Relaxed structures: P-6m2 WC(10-11) on R-3m Sb(0001)

6 cells of WC(10-11) on 4 of Sb(0001), with [10-1-2] along [10-10]; the film is strained by −0.6% and −1.0% in the plane and +0.5% along its normal. The learned potential PET-MAD placed the film on the substrate, for up to three pairs of terminations. DFT then relaxed up to 6 Å on each side of the interface, with the rest of the substrate held and the rest of the film rigid, and the same atoms of each slab alone.

The strained slab of P-6m2 WC(10-11) alone (42 C and 42 W atoms), relaxed in r2SCAN+rVV10:
84
Lattice="0 7.4992 0 -8.6593 0 0 0 0 25.6" pbc="T T F"
W -7.58 3.44 7.013
W -4.693 3.44 7.013
W -1.807 3.44 7.013
W -6.136 7.19 7.013
W -3.25 7.19 7.013
W -0.364 7.19 7.013
C -6.136 1.841 7.263
C -3.25 1.841 7.263
C -0.364 1.841 7.263
C -7.58 5.591 7.263
C -4.693 5.591 7.263
C -1.807 5.591 7.263
W -7.58 1.354 8.845
W -4.693 1.354 8.845
W -1.807 1.354 8.845
W -6.136 5.103 8.845
W -3.25 5.103 8.845
W -0.364 5.103 8.845
C -7.58 3.497 9.118
C -4.693 3.497 9.118
C -1.807 3.497 9.118
C -6.136 7.246 9.118
C -3.25 7.246 9.118
C -0.364 7.246 9.118
W -6.136 2.998 10.726
W -3.25 2.998 10.726
W -0.364 2.998 10.726
W -7.58 6.748 10.726
W -4.693 6.748 10.726
W -1.807 6.748 10.726
C -7.58 1.402 11.033
C -4.693 1.402 11.033
C -1.807 1.402 11.033
C -6.136 5.151 11.033
C -3.25 5.151 11.033
C -0.364 5.151 11.033
W -6.136 0.898 12.612
W -3.25 0.898 12.612
W -0.364 0.898 12.612
W -7.58 4.648 12.612
W -4.693 4.648 12.612
W -1.807 4.648 12.612
C -6.136 3.049 12.927
C -3.25 3.049 12.927
C -0.364 3.049 12.927
C -7.58 6.798 12.927
C -4.693 6.798 12.927
C -1.807 6.798 12.927
W -7.58 2.543 14.512
W -4.693 2.543 14.512
W -1.807 2.543 14.512
W -6.136 6.293 14.512
W -3.25 6.293 14.512
W -0.363 6.293 14.512
C -6.138 0.947 14.819
C -3.251 0.947 14.819
C -0.365 0.947 14.819
C -7.581 4.697 14.819
C -4.695 4.697 14.819
C -1.808 4.697 14.819
W -7.58 0.442 16.426
W -4.694 0.442 16.426
W -1.807 0.442 16.426
W -6.137 4.192 16.426
W -3.251 4.192 16.426
W -0.364 4.192 16.426
C -7.58 2.584 16.722
C -4.694 2.584 16.722
C -1.807 2.584 16.722
C -6.137 6.334 16.722
C -3.25 6.334 16.722
C -0.364 6.334 16.722
W -6.134 2.057 18.288
W -3.248 2.057 18.288
W -0.361 2.057 18.288
W -7.578 5.807 18.288
W -4.691 5.807 18.288
W -1.805 5.807 18.288
C -7.582 0.512 18.577
C -4.696 0.512 18.577
C -1.809 0.512 18.577
C -6.139 4.262 18.577
C -3.253 4.262 18.577
C -0.366 4.262 18.577
